Relaxed point defects in AlLaN2 (I-42d)

Each is one defect in a periodic cell, named by the atoms that it adds and removes. Nearby atoms may have rearranged, and its site needn't be the most stable one. Unless it was free, the lattice is the bulk crystal's, which may come from another functional.

One interstitial N atom (Al16La16N33, charge +1), loosely relaxed in r2SCAN:
65
Lattice="5.5617 5.5617 -7.2927 5.5617 5.5617 7.2927 5.5617 -5.5617 -7.2927" pbc="T T T"
N 9.687 1.807 -11.979
Al 8.396 2.664 -10.902
La 10.863 0.051 -10.794
N 9.235 -1.668 -9.781
Al 8.25 -0.097 -9.077
La 11.403 2.756 -9.058
N 9.75 0.878 -8.375
N 6.946 -0.894 -7.954
N 6.998 4.672 -8.021
N 12.561 4.658 -7.989
Al 11.067 0.096 -7.261
La 8.654 2.893 -7.307
N 6.496 -3.937 -6.609
N 12.05 1.646 -6.617
N 6.604 1.951 -6.548
N 10.212 4.421 -6.109
N 5.715 0.98 -5.909
Al 5.551 -2.742 -5.465
La 8.079 0.124 -5.501
Al 11.165 2.868 -5.449
Al 5.711 3.173 -5.415
La 8.092 5.638 -5.427
La 13.652 5.614 -5.416
N 4.556 1.661 -5.139
N 9.646 7.431 -4.756
N 9.702 1.886 -4.708
N 6.868 -1.851 -4.381
N 12.46 3.693 -4.345
N 6.915 3.814 -4.18
La 5.379 -0.067 -3.554
La 10.864 -0.053 -3.645
Al 8.402 2.711 -3.597
La 10.854 5.525 -3.63
Al 8.356 8.276 -3.643
Al 13.808 2.75 -3.534
N 12.966 6.68 -2.965
N 7.433 1.185 -2.911
N 7.424 6.752 -2.91
N 9.261 -1.643 -2.485
N 3.71 -1.675 -2.447
N 9.304 3.931 -2.438
Al 2.772 -0.101 -1.826
Al 8.312 -0.108 -1.816
La 11.324 2.689 -1.773
La 5.796 2.757 -1.793
Al 8.287 5.464 -1.794
La 11.402 8.292 -1.836
N 9.833 0.882 -1.17
N 4.206 0.926 -1.073
N 9.785 6.472 -1.118
N 6.976 4.649 -0.686
La 8.499 2.696 -0.069
Al 5.513 0.103 0.034
Al 11.1 0.101 0.004
Al 10.873 5.393 -0.04
La 8.627 8.368 -0.014
La 3.023 2.825 0.092
N 6.446 1.614 0.741
N 9.996 4.132 1.005
N 4.653 4.424 1.212
N 10.191 10.063 1.202
La 8.064 5.492 1.795
Al 5.593 2.866 1.87
N 6.901 3.672 2.991
N 7.58 6.648 4.181
